Relaxed point defects in Al2BiAs (I-42d)

Each is one defect in a periodic cell, named by the atoms that it adds and removes. Nearby atoms may have rearranged, and its site needn't be the most stable one. Unless it was free, the lattice is the bulk crystal's, which may come from another functional.

One interstitial H atom (Al24As12Bi12H, charge +1), loosely relaxed in r2SCAN:
49
Lattice="3.0114 -9.0343 -5.9771 3.0114 9.0343 -5.9771 9.0343 -3.0114 5.9771" pbc="T T T"
Bi 6.065 -2.945 -8.979
Bi 6.014 2.998 -8.959
Al 4.522 -4.648 -7.479
Al 7.528 -1.224 -7.44
Al 4.508 1.294 -7.438
As 6.047 -5.928 -5.99
Bi 9.031 -2.964 -5.971
Bi 3.009 3.029 -5.965
Bi 9.054 2.994 -5.962
As 6.004 0.023 -5.939
H 13.965 -3.312 -5.108
Al 7.316 -4.447 -4.46
Al 10.751 -1.48 -4.472
Al 7.306 1.531 -4.457
Al 4.735 4.523 -4.483
Al 4.835 -7.42 -4.437
Al 4.714 -1.484 -4.447
Al 13.177 -4.594 -4.335
As 6.037 -9.015 -2.982
Bi 9.018 -5.986 -2.979
As 6.004 -2.982 -2.966
Bi 9.024 0.014 -2.977
Bi 2.973 0.056 -2.954
As 6.019 3.043 -2.978
As 12.037 2.98 -3.014
As 11.981 -2.978 -2.925
Al 10.519 -10.221 -1.604
Al 7.552 -7.742 -1.484
Al 4.549 -4.334 -1.489
Al 1.574 -1.872 -1.547
Al 7.511 -1.695 -1.476
Al 10.539 1.722 -1.489
Al 4.523 1.774 -1.47
Al 7.508 4.355 -1.488
Al 10.49 -4.276 -1.446
Bi 0.313 0.218 -0.296
As 9.058 -9.05 -0.002
Bi 12.033 -5.982 0.019
As 3.055 -3.045 0.012
As 9.002 -2.98 0.026
Bi 6.013 0.038 0.005
As 9.033 3.052 -0.034
Al 10.34 -7.541 1.481
Al 7.745 -4.508 1.5
Al 4.306 -1.481 1.497
Al 10.293 -1.462 1.494
Al 7.725 1.577 1.471
As 9.045 0.103 2.946
Bi 6.028 -2.998 2.979

One interstitial H atom (Al24As12Bi12H, charge -1), loosely relaxed in r2SCAN:
49
Lattice="3.0114 -9.0343 -5.9771 3.0114 9.0343 -5.9771 9.0343 -3.0114 5.9771" pbc="T T T"
Bi 6.021 -3.03 -8.989
Al 4.513 -4.733 -7.457
Al 7.506 -1.269 -7.514
Al 4.495 1.299 -7.489
As 6.014 -5.986 -5.951
Bi 3.036 -2.982 -5.961
Bi 8.992 -2.933 -5.97
As 5.998 -0.01 -6.018
Al 7.332 1.49 -4.578
Al 4.706 4.527 -4.57
Al 4.735 -7.526 -4.499
Al 7.289 -4.464 -4.467
Al 13.325 -4.526 -4.491
Al 10.756 -1.474 -4.488
Al 4.706 -1.436 -4.422
As 6.027 3.007 -3.184
As 6.029 -9.032 -3.014
Bi 3.009 -6.017 -3
Bi 9.049 -6.019 -3.033
As 6.012 -2.982 -2.968
As 12.026 -3.014 -3.007
Bi 9.019 0.021 -3.002
Bi 3.14 0.153 -2.839
Bi 8.913 5.871 -2.816
Al 10.497 -10.371 -1.525
Al 7.545 -7.732 -1.522
Al 4.515 -4.294 -1.492
Al 10.531 -4.313 -1.488
Al 1.553 -1.663 -1.54
Al 7.558 -1.734 -1.474
Al 10.546 1.744 -1.527
Al 4.852 1.992 -1.254
Al 7.183 4 -1.244
H 6.02 2.996 -0.386
As 9.043 -9.025 -0.018
Bi 6.06 -6.008 -0.028
As 3.007 -2.994 -0.026
As 9.051 -3.022 0.028
Bi 12.003 -0.009 -0.034
As 9.051 2.959 0.015
Bi 6.046 -0.093 0.054
Al 10.327 -7.508 1.477
Al 7.703 -4.466 1.55
Al 7.777 1.446 1.504
Al 4.327 -1.591 1.562
Al 10.367 -1.542 1.553
As 9.055 -5.995 2.975
As 9.041 -0.034 3.023
Bi 9.028 -3.016 5.967

One interstitial H atom (Al24As12Bi12H, atomic moments summing to 0.5 μB), loosely relaxed in r2SCAN:
49
Lattice="3.0114 -9.0343 -5.9771 3.0114 9.0343 -5.9771 9.0343 -3.0114 5.9771" pbc="T T T"
Bi 6.018 -2.939 -8.995
Bi 6.014 2.974 -8.968
Al 4.523 -4.663 -7.476
Al 7.54 -1.239 -7.492
Al 4.489 1.289 -7.438
As 6.071 -5.906 -5.977
Bi 9.036 -2.948 -5.968
As 6.047 0.024 -5.991
As 12.063 -0.02 -5.963
Bi 9.051 2.999 -5.963
As 6.053 5.985 -5.973
Bi 3.013 -2.982 -5.948
Bi 2.997 3.017 -5.948
H 13.895 -3.348 -5.094
Al 4.832 -7.435 -4.487
Al 7.344 -4.442 -4.452
Al 4.787 -1.482 -4.496
Al 7.299 1.531 -4.465
Al 4.713 4.536 -4.473
Al 13.153 -4.514 -4.351
Al 10.749 -1.482 -4.445
As 6.047 -9.012 -3.011
Bi 9.028 -5.993 -2.96
As 6.016 -2.993 -2.967
Bi 3.048 0.009 -3.016
Bi 9.016 0.023 -2.966
As 6.007 3.045 -2.982
As 12.039 2.978 -2.999
Bi 9.022 6.045 -2.967
As 11.924 -2.987 -2.869
Al 10.538 -10.242 -1.561
Al 1.591 -1.835 -1.564
Al 7.546 -7.755 -1.48
Al 4.533 -4.338 -1.499
Al 7.506 -1.697 -1.463
Al 10.534 1.729 -1.467
Al 4.501 1.765 -1.483
Al 7.498 4.344 -1.475
Al 10.466 -4.279 -1.391
Bi 0.457 0.313 -0.444
Bi 6.006 0.042 0.002
As 9.021 3.053 -0.021
As 8.976 -2.981 0.069
Al 10.341 -7.541 1.491
Al 7.723 -4.51 1.539
Al 4.309 -1.492 1.48
Al 10.294 -1.481 1.543
Al 7.729 1.578 1.471
As 9.025 0.103 2.954

Be in place of one Al atom (Al63As32BeBi32, charge -1), relaxed in r2SCAN:
128
Lattice="0 -12.0457 -11.9543 -12.0457 0 -11.9543 12.0457 0 -11.9543" pbc="T T T"
Al -1.458 -10.723 -31.43
As -0.001 -12.041 -29.896
As 6.006 -12.042 -29.893
As -0.001 -6.033 -29.889
Al -4.738 -10.526 -28.391
Al 1.288 -10.531 -28.41
Al -1.296 -7.534 -28.399
As -6.035 -9.037 -26.88
As -0.002 -9.034 -26.898
As 6.023 -9.036 -26.893
As -0.003 -3.007 -26.883
Al -7.571 -10.298 -25.365
Al -1.515 -10.32 -25.408
Al 4.509 -10.326 -25.406
Al -4.522 -7.743 -25.398
Al 1.506 -7.746 -25.405
Al -1.518 -4.295 -25.401
As -3.015 -9.035 -23.902
As 3.009 -9.035 -23.903
Bi 0.001 -6.018 -23.908
As -3.008 -3.002 -23.898
As 3.003 -2.998 -23.897
Bi -11.935 -11.952 -23.788
As -9.108 -9.123 -23.817
Be -10.25 -10.547 -22.426
Al -4.311 -10.547 -22.415
Al 1.72 -10.547 -22.415
Al 7.757 -10.547 -22.415
Al -7.787 -7.56 -22.431
Al -1.725 -7.522 -22.416
Al 4.299 -7.523 -22.412
Al -4.302 -4.519 -22.416
Al 1.723 -4.511 -22.406
Al -1.688 -1.461 -22.448
As -9.121 -11.945 -20.999
Bi -11.924 -9.142 -21.045
Bi -6.037 -9.036 -20.923
Bi -0.004 -9.036 -20.918
Bi 6.025 -9.036 -20.922
As -9.042 -6.033 -20.917
As -3.013 -6.022 -20.913
As 3.012 -6.022 -20.911
As 9.042 -6.037 -20.921
Bi -0.006 -3.001 -20.92
As -3.001 0 -20.916
Al -7.564 -10.78 -19.465
Al -10.588 -7.347 -19.472
Al 1.519 -1.242 -19.471
Al -1.504 -10.763 -19.421
Al 4.522 -10.755 -19.423
Al -4.53 -7.317 -19.431
Al 1.501 -7.312 -19.421
Al 7.527 -7.309 -19.423
Al -7.535 -4.745 -19.431
Al -1.495 -4.735 -19.427
Al 4.525 -4.728 -19.424
Al -4.518 -1.278 -19.43
Bi -9.038 -9.029 -17.954
Bi 3 -2.996 -17.954
Bi -3.014 -9.034 -17.928
Bi 3.009 -9.036 -17.925
Bi 9.043 -9.043 -17.95
As -6.027 -6.024 -17.926
As -0.001 -6.027 -17.918
As 6.022 -6.022 -17.923
Bi -3.014 -3.011 -17.935
As -6.025 0 -17.922
Al -4.74 -10.545 -16.439
Al 1.289 -10.541 -16.42
Al -7.319 -7.541 -16.443
Al -1.28 -7.546 -16.424
Al 4.734 -7.53 -16.43
Al -10.769 -4.513 -16.437
Al -4.74 -4.513 -16.437
Al 1.297 -4.512 -16.438
Al 7.311 -4.511 -16.437
Al -7.321 -1.505 -16.428
Al -1.281 -1.504 -16.45
Al 4.732 -1.516 -16.448
Bi 3.008 0.001 -14.954
Bi -3.006 -12.04 -14.931
As 0.002 -9.043 -14.919
Bi -9.036 -6.021 -14.945
Bi -3.014 -6.026 -14.945
Bi 3 -6.039 -14.929
Bi 9.03 -6.025 -14.941
As -6.027 -3.012 -14.935
As -0.002 -3.011 -14.943
As 6.018 -3.012 -14.939
Bi -9.039 -0.004 -14.92
Bi -3.014 -0.003 -14.95
Al 4.51 -4.306 -13.451
Al 1.512 -1.724 -13.454
Al 7.536 -1.726 -13.453
Al -1.468 -10.365 -13.4
Al -4.505 -7.758 -13.442
Al 1.533 -7.792 -13.404
Al -7.546 -4.29 -13.439
Al -1.506 -4.304 -13.447
Al -10.581 -1.689 -13.404
Al -4.519 -1.719 -13.442
Bi -6.024 -6.025 -11.961
Bi -0.005 -6.038 -11.957
As 3.01 -3.012 -11.95
Bi -6.037 0 -11.955
Bi -0.004 -0.001 -11.96
Bi 6.024 0 -11.957
As -2.998 -9.039 -11.945
Bi 6.007 -6.03 -11.944
As -3.013 -3.014 -11.949
Al -4.3 -4.529 -10.457
Al 1.721 -4.535 -10.469
Al -1.727 -1.503 -10.458
Al 4.298 -1.501 -10.461
Al -1.682 -7.571 -10.422
Al -7.792 -1.457 -10.437
Bi -6.039 -3.003 -8.983
Bi -0.002 -3.019 -8.97
Bi 6.019 -3.011 -8.961
As -3.016 -0.001 -8.959
As 3.009 -0.001 -8.958
Al -1.506 -4.744 -7.472
Al -4.535 -1.292 -7.475
Al 1.493 -1.291 -7.47
Bi -3.015 -3.011 -5.984
Bi 3.008 -3.014 -5.977
As -0.003 -0.003 -5.963
Al -1.297 -1.514 -4.476

Ge in place of one As atom (Al64As31Bi32Ge, charge -1), relaxed in r2SCAN:
128
Lattice="0 -12.0457 -11.9543 -12.0457 0 -11.9543 12.0457 0 -11.9543" pbc="T T T"
Al -1.485 -10.814 -31.367
As -6.015 -12.044 -29.882
Bi 3.011 -9.036 -29.869
As 0.003 -6.031 -29.881
Al -4.714 -10.533 -28.394
Al 1.238 -10.542 -28.413
Al -1.288 -7.552 -28.397
Bi 3 -12.027 -26.912
As -6.017 -9.038 -26.896
As 0.007 -9.021 -26.877
As 6.021 -9.034 -26.892
As 0 -3.012 -26.893
Al -7.53 -10.32 -25.405
Al -1.517 -10.323 -25.42
Al 4.505 -10.331 -25.411
Al -4.509 -7.747 -25.407
Al 1.507 -7.741 -25.396
Al -1.516 -4.302 -25.407
As -9.033 -9.034 -23.906
As -3.01 -9.036 -23.905
As 3.013 -9.033 -23.903
As 9.034 -9.033 -23.904
Bi -0.001 -6.018 -23.912
As 3.011 -3.012 -23.904
Bi -0.001 0.001 -23.903
Al 7.739 -10.55 -22.425
Al -10.321 -10.537 -22.405
Al -4.3 -10.544 -22.418
Al 1.721 -10.548 -22.421
Al -7.744 -7.524 -22.417
Al -1.725 -7.521 -22.419
Al 4.299 -7.523 -22.413
Al -4.302 -4.523 -22.418
Al 1.712 -4.517 -22.413
Al -1.727 -1.508 -22.406
As 9.019 -12.041 -20.934
Bi -6.025 -9.038 -20.921
Bi -0.001 -9.033 -20.925
Bi 6.027 -9.03 -20.923
Bi 12.028 -9.044 -20.914
As -9.036 -6.027 -20.917
As -3.01 -6.02 -20.919
As 3.011 -6.019 -20.918
As 9.034 -6.026 -20.918
Bi 0.015 -3.003 -20.917
Bi 6.017 -3.016 -20.923
Al -7.539 -10.757 -19.426
Al -1.502 -10.756 -19.429
Al 4.529 -10.758 -19.429
Al -10.542 -7.33 -19.429
Al -4.523 -7.307 -19.434
Al 1.497 -7.302 -19.428
Al 7.528 -7.309 -19.414
Al -7.524 -4.74 -19.432
Al -1.504 -4.717 -19.431
Al 4.517 -4.736 -19.414
Al -4.509 -1.29 -19.428
Al 1.482 -1.232 -19.414
Bi 9.042 -9.041 -17.961
Bi 3.003 -3.004 -17.961
Bi -3.014 -9.032 -17.935
Bi 3.013 -9.032 -17.94
As -6.023 -6.023 -17.931
As -0.004 -6.015 -17.928
As 6.023 -6.023 -17.926
Bi -3.011 -3.01 -17.916
Ge -0.002 -0.001 -17.92
As 6.014 -0.002 -17.927
Al -7.307 -7.536 -16.45
Al -4.738 -4.51 -16.45
Al -1.238 -1.506 -16.459
Al -4.743 -10.537 -16.442
Al 1.291 -10.532 -16.44
Al -1.288 -7.528 -16.44
Al 4.74 -7.536 -16.438
Al -10.758 -4.518 -16.438
Al 1.289 -4.495 -16.443
Al 7.306 -4.511 -16.437
Al -7.303 -1.509 -16.442
Al 4.714 -1.514 -16.44
Bi 3.01 -6.021 -14.956
Bi 9.035 -6.027 -14.955
Bi -3 -0.02 -14.959
As -0.001 -9.033 -14.94
Bi -9.031 -6.027 -14.947
Bi -3.015 -6.02 -14.947
As -6.02 -3.012 -14.938
As -0.007 -3.027 -14.922
As 6.017 -3.009 -14.942
Al -4.511 -7.748 -13.453
Al 1.516 -7.744 -13.453
Al -7.536 -4.297 -13.453
Al 4.509 -4.3 -13.454
Al -4.505 -1.715 -13.456
Al 1.518 -1.725 -13.465
Al 7.528 -1.726 -13.451
Al -1.511 -10.325 -13.448
Al -1.507 -4.306 -13.442
Al -10.537 -1.72 -13.447
Bi -6.023 -6.022 -11.959
Bi 0 -6.028 -11.956
Bi 6.022 -6.023 -11.962
As 3.01 -3.012 -11.951
As 9.032 -3.012 -11.953
Bi -6.018 0 -11.963
Bi 0 -0.001 -11.969
Bi 6.017 0.001 -11.964
As -3.013 -3.012 -11.949
Al -1.713 -7.529 -10.457
Al -4.299 -4.521 -10.459
Al 1.726 -4.527 -10.464
Al -7.741 -1.494 -10.47
Al -1.72 -1.499 -10.466
Al 4.3 -1.503 -10.464
Bi 0 -3.016 -8.97
Bi 6.023 -3.01 -8.966
As -9.021 -0.004 -8.98
As -3.012 -0.001 -8.963
As 3.012 0.001 -8.963
Al -1.498 -4.744 -7.471
Al -4.53 -1.287 -7.475
Al 1.501 -1.29 -7.475
Bi -3.014 -3.013 -5.985
Bi 3.013 -3.013 -5.98
As 0 0 -5.973
Al -1.291 -1.514 -4.486
Bi -3.015 -0.001 -2.993
Bi 3.013 0 -2.993

Ge in place of one As atom (Al64As31Bi32Ge, charge +1), relaxed in r2SCAN:
128
Lattice="0 -12.0457 -11.9543 -12.0457 0 -11.9543 12.0457 0 -11.9543" pbc="T T T"
Al -1.509 -10.795 -31.358
Bi 2.982 -9.061 -29.871
As 0.002 -6.028 -29.867
Al -4.721 -10.536 -28.383
Al -1.287 -7.545 -28.379
Al 1.233 -10.576 -28.328
As -6.014 -9.038 -26.886
As -0.006 -9.025 -26.855
As 6.014 -9.039 -26.891
Bi -3.015 -6.03 -26.897
Bi 3.004 -6.027 -26.889
As -0.003 -3.01 -26.888
Al -7.529 -10.325 -25.398
Al -1.518 -10.323 -25.37
Al 4.517 -10.319 -25.377
Al -4.51 -7.75 -25.387
Al 1.504 -7.734 -25.365
Al -1.513 -4.301 -25.4
As -3.018 -9.033 -23.877
As 3.008 -9.036 -23.89
As 9.028 -9.032 -23.908
Bi -6.026 -6.027 -23.905
Bi -0.014 -6.012 -23.892
Bi 6.019 -6.022 -23.9
As 3.009 -3.015 -23.908
Al -4.304 -10.551 -22.392
Al -10.324 -10.537 -22.411
Al 1.722 -10.544 -22.391
Al 7.735 -10.537 -22.417
Al -7.749 -7.53 -22.401
Al -1.724 -7.521 -22.391
Al 4.3 -7.526 -22.389
Al -4.302 -4.522 -22.405
Al 1.725 -4.515 -22.399
Al -1.729 -1.508 -22.412
As 9.015 -12.043 -20.944
Bi -6.028 -9.034 -20.909
Bi -0.004 -9.035 -20.907
Bi 6.022 -9.036 -20.912
Bi 12.031 -9.037 -20.924
As -9.031 -6.032 -20.9
As -3.019 -6.018 -20.902
As 3.007 -6.023 -20.908
As 9.033 -6.023 -20.907
Bi -6.02 -3.019 -20.909
Bi 0.006 -3.012 -20.926
Bi 6.015 -3.013 -20.91
Al -7.538 -10.768 -19.413
Al -1.503 -10.76 -19.41
Al 4.522 -10.758 -19.411
Al -10.553 -7.323 -19.412
Al -4.519 -7.317 -19.41
Al 1.498 -7.306 -19.41
Al 7.521 -7.304 -19.402
Al -7.53 -4.734 -19.409
Al -1.496 -4.726 -19.414
Al 4.52 -4.743 -19.4
Al -4.512 -1.278 -19.415
Al 1.506 -1.253 -19.408
Ge -0.003 -0.008 -17.959
Bi -3.015 -9.04 -17.923
Bi 3.011 -9.032 -17.928
Bi 9.037 -9.033 -17.945
As -6.025 -6.026 -17.923
As -0.007 -6.023 -17.915
As 6.021 -6.025 -17.913
Bi -9.035 -3.011 -17.921
Bi -2.991 -2.988 -17.921
Bi 3.001 -3.012 -17.946
Bi 9.03 -3.016 -17.925
As -6.02 0 -17.92
As 6.014 -0.005 -17.92
Al -4.739 -10.544 -16.428
Al 1.287 -10.536 -16.429
Al -7.316 -7.528 -16.413
Al -1.291 -7.536 -16.427
Al 4.74 -7.538 -16.421
Al -10.759 -4.512 -16.424
Al -4.732 -4.518 -16.415
Al 1.283 -4.503 -16.426
Al 7.303 -4.513 -16.419
Al -7.31 -1.506 -16.427
Al -1.235 -1.479 -16.376
Al 4.72 -1.515 -16.43
As -0.003 -9.037 -14.935
Bi -3.01 -6.023 -14.936
Bi 3.008 -6.022 -14.945
As -6.02 -3.011 -14.936
As 0 -3.029 -14.9
As 6.009 -3.012 -14.931
Bi -3.015 -0.007 -14.929
Bi 3.01 -0.005 -14.928
Bi 9.029 -0.005 -14.941
Al -1.513 -10.324 -13.444
Al -4.525 -7.745 -13.435
Al 1.509 -7.748 -13.445
Al -7.527 -4.3 -13.434
Al -1.51 -4.317 -13.41
Al 4.506 -4.304 -13.434
Al -10.539 -1.721 -13.441
Al -4.521 -1.729 -13.422
Al 1.515 -1.733 -13.414
Al 7.523 -1.723 -13.443
As 3.015 -9.032 -11.953
As 9.025 -3.018 -11.954
Bi -6.019 0.001 -11.951
Bi 6.011 -0.005 -11.953
Bi 0.007 -6.036 -11.938
As -3.013 -3.014 -11.934
As 3.016 -3.022 -11.923
Bi -0.001 -0.004 -11.939
Al -7.742 -1.508 -10.461
Al -1.73 -7.531 -10.444
Al -4.305 -4.519 -10.433
Al 1.722 -4.531 -10.436
Al -1.723 -1.508 -10.435
Al 4.302 -1.502 -10.438
Bi 0.001 -3.017 -8.951
As -9.023 -0.003 -8.988
As -3.013 -0.004 -8.946
As 3.01 -0.001 -8.947
Al -1.501 -4.742 -7.453
Al -4.526 -1.292 -7.457
Al 1.502 -1.29 -7.456
As -0.001 -0.002 -5.964
Al -1.29 -1.511 -4.474
Bi 3.01 0.001 -2.987
Bi -0.005 0.001 -0.004

Ge in place of one As atom (Al64As31Bi32Ge, atomic moments summing to 0.7 μB), relaxed in r2SCAN:
128
Lattice="0 -12.0457 -11.9543 -12.0457 0 -11.9543 12.0457 0 -11.9543" pbc="T T T"
Al -1.506 -10.797 -31.37
As -6.02 -12.044 -29.876
Bi 2.994 -9.053 -29.877
As 0.001 -6.029 -29.872
Al 1.236 -10.566 -28.361
Al -4.721 -10.531 -28.39
Al -1.29 -7.549 -28.389
Bi 3.009 -12.043 -26.896
As -6.017 -9.037 -26.889
As -0.002 -9.024 -26.867
As 6.018 -9.038 -26.892
Bi 3.007 -6.028 -26.895
As -0.002 -3.011 -26.889
Al -7.531 -10.322 -25.401
Al -1.519 -10.321 -25.391
Al 4.51 -10.325 -25.393
Al -4.51 -7.748 -25.397
Al 1.506 -7.74 -25.381
Al -1.516 -4.301 -25.404
As -9.033 -9.032 -23.905
As -3.015 -9.032 -23.889
As 3.011 -9.035 -23.895
As 9.03 -9.032 -23.906
Bi -0.007 -6.017 -23.904
Bi 6.022 -6.023 -23.907
As 3.011 -3.015 -23.906
Al -10.323 -10.539 -22.409
Al -4.302 -10.548 -22.405
Al 1.721 -10.546 -22.406
Al 7.734 -10.543 -22.423
Al -7.747 -7.526 -22.409
Al -1.724 -7.519 -22.405
Al 4.299 -7.525 -22.401
Al -4.301 -4.523 -22.411
Al 1.72 -4.519 -22.41
Al -1.728 -1.508 -22.409
As 9.013 -12.042 -20.941
Bi -6.027 -9.035 -20.915
Bi -0.002 -9.034 -20.916
Bi 6.024 -9.032 -20.916
Bi 12.028 -9.038 -20.922
As -9.034 -6.03 -20.906
As -3.014 -6.019 -20.908
As 3.009 -6.022 -20.912
As 9.034 -6.025 -20.911
Bi -6.022 -3.016 -20.914
Bi 0.012 -3.01 -20.925
Bi 6.017 -3.016 -20.917
Al -7.534 -10.766 -19.422
Al -1.501 -10.759 -19.421
Al 4.525 -10.758 -19.421
Al -10.553 -7.325 -19.421
Al -4.52 -7.313 -19.421
Al 1.497 -7.305 -19.419
Al 7.523 -7.306 -19.408
Al -7.528 -4.736 -19.419
Al -1.495 -4.723 -19.423
Al 4.52 -4.742 -19.409
Al -4.515 -1.282 -19.422
Al 1.502 -1.25 -19.419
Bi 9.036 -9.035 -17.953
Bi 3.006 -3.011 -17.955
Ge -0.002 -0.002 -17.956
Bi -3.013 -9.038 -17.93
Bi 3.012 -9.032 -17.933
As -6.024 -6.024 -17.926
As -0.004 -6.02 -17.92
As 6.021 -6.024 -17.918
Bi -2.996 -2.995 -17.924
Bi 9.031 -3.015 -17.932
As 6.017 -0.004 -17.923
Al -4.739 -10.54 -16.436
Al 1.289 -10.534 -16.435
Al -7.314 -7.534 -16.428
Al -1.288 -7.535 -16.435
Al 4.739 -7.538 -16.43
Al -10.759 -4.513 -16.432
Al -4.733 -4.513 -16.428
Al 1.288 -4.499 -16.437
Al 7.305 -4.511 -16.43
Al -7.309 -1.509 -16.434
Al -1.236 -1.484 -16.408
Al 4.719 -1.518 -16.438
Bi 3.009 -6.022 -14.95
As -0.002 -9.036 -14.936
Bi -3.01 -6.022 -14.942
Bi 9.033 -6.028 -14.948
As -6.02 -3.011 -14.937
As 0 -3.026 -14.912
As 6.014 -3.011 -14.935
Bi -3.011 -0.008 -14.942
Bi 9.03 -0.004 -14.944
Al -1.513 -10.325 -13.446
Al -4.517 -7.747 -13.445
Al 1.513 -7.747 -13.45
Al -7.531 -4.3 -13.444
Al -1.508 -4.309 -13.427
Al 4.507 -4.302 -13.445
Al -10.537 -1.722 -13.444
Al -4.512 -1.723 -13.439
Al 1.518 -1.73 -13.437
Al 7.527 -1.726 -13.448
Bi 6.021 -6.025 -11.956
As 9.028 -3.016 -11.951
Bi -6.017 0.001 -11.958
Bi -0.001 -0.002 -11.955
Bi 6.013 -0.003 -11.959
Bi 12.043 0 -11.953
Bi 0.004 -6.031 -11.948
As -3.013 -3.013 -11.94
As 3.014 -3.018 -11.934
Al -1.724 -7.528 -10.454
Al -7.738 -1.503 -10.469
Al -1.721 -1.503 -10.451
Al 4.301 -1.502 -10.45
Al -4.301 -4.522 -10.446
Al 1.723 -4.53 -10.45
Bi 0 -3.016 -8.96
As -9.018 -0.005 -8.986
As -3.011 -0.003 -8.954
As 3.011 0 -8.955
Al -1.5 -4.743 -7.463
Al -4.527 -1.291 -7.468
Al 1.5 -1.289 -7.466
Bi 3.01 -3.011 -5.974
As -0.001 -0.001 -5.967
Al -1.291 -1.514 -4.481
Bi 3.011 0 -2.989

One Al vacancy (Al31As16Bi16), relaxed in r2SCAN+rVV10:
63
Lattice="-12.0081 0 0 0 -12.0081 0 18.0121 18.0121 11.9138" pbc="T T T"
Bi -6.059 -11.997 0.006
As -9.134 -9.106 0.045
Bi -6.018 -5.999 0.006
As -2.98 -2.977 0.006
As -9.005 -2.971 0.058
Bi 0.069 0.309 0.261
Al -7.783 -7.585 1.401
Al -1.697 -7.564 1.484
Al -4.269 -4.503 1.489
Al 1.673 -4.503 1.489
Al -1.697 -1.442 1.495
Al -4.334 1.501 1.489
Al -7.783 -1.421 1.577
Bi 0.069 2.693 2.717
As 3.003 -6.036 2.92
As 2.874 0.1 2.934
As -2.98 -6.029 2.973
Bi -6.018 -3.007 2.973
Bi 0 -2.975 2.997
As -3.064 -0.025 2.989
Bi -6.059 2.991 2.972
Al 1.551 4.581 4.345
Al 4.489 -4.746 4.443
Al -1.497 1.226 4.424
Al 4.457 1.202 4.43
Al -4.52 4.694 4.432
Al -1.483 -4.729 4.458
Al -4.532 -1.309 4.502
Al 1.564 -1.268 4.455
Bi -2.966 3.01 5.909
As 0.033 5.911 5.88
As 6.004 5.99 5.942
As 0.005 -0.02 5.955
As 6.009 0.029 5.989
Bi 3.02 2.962 5.955
Bi 3.013 8.977 5.958
Bi 9.011 8.985 5.961
Al 1.268 1.503 7.446
Al 10.724 4.496 7.437
Al 1.309 7.454 7.421
Al 7.272 7.503 7.446
Al 4.714 10.511 7.444
Al 10.718 10.503 7.448
Al 7.313 1.552 7.471
Al 4.72 4.51 7.455
Bi 9.024 6.044 8.937
As 6.009 9.026 8.937
As 12.013 8.977 8.903
Bi 3.007 12.029 8.931
Bi 9.017 12.037 8.934
As 12.009 3.016 8.95
As 6.037 3.095 9.012
Bi 3.038 5.996 8.983
Al 7.568 10.274 10.437
Al 13.48 10.315 10.39
Al 4.521 13.735 10.434
Al 10.493 13.752 10.449
Al 13.492 4.312 10.46
Al 7.555 4.425 10.547
Al 4.507 7.78 10.468
Al 10.461 7.804 10.462
As 14.948 9.031 11.903
Bi 6.004 11.982 11.895
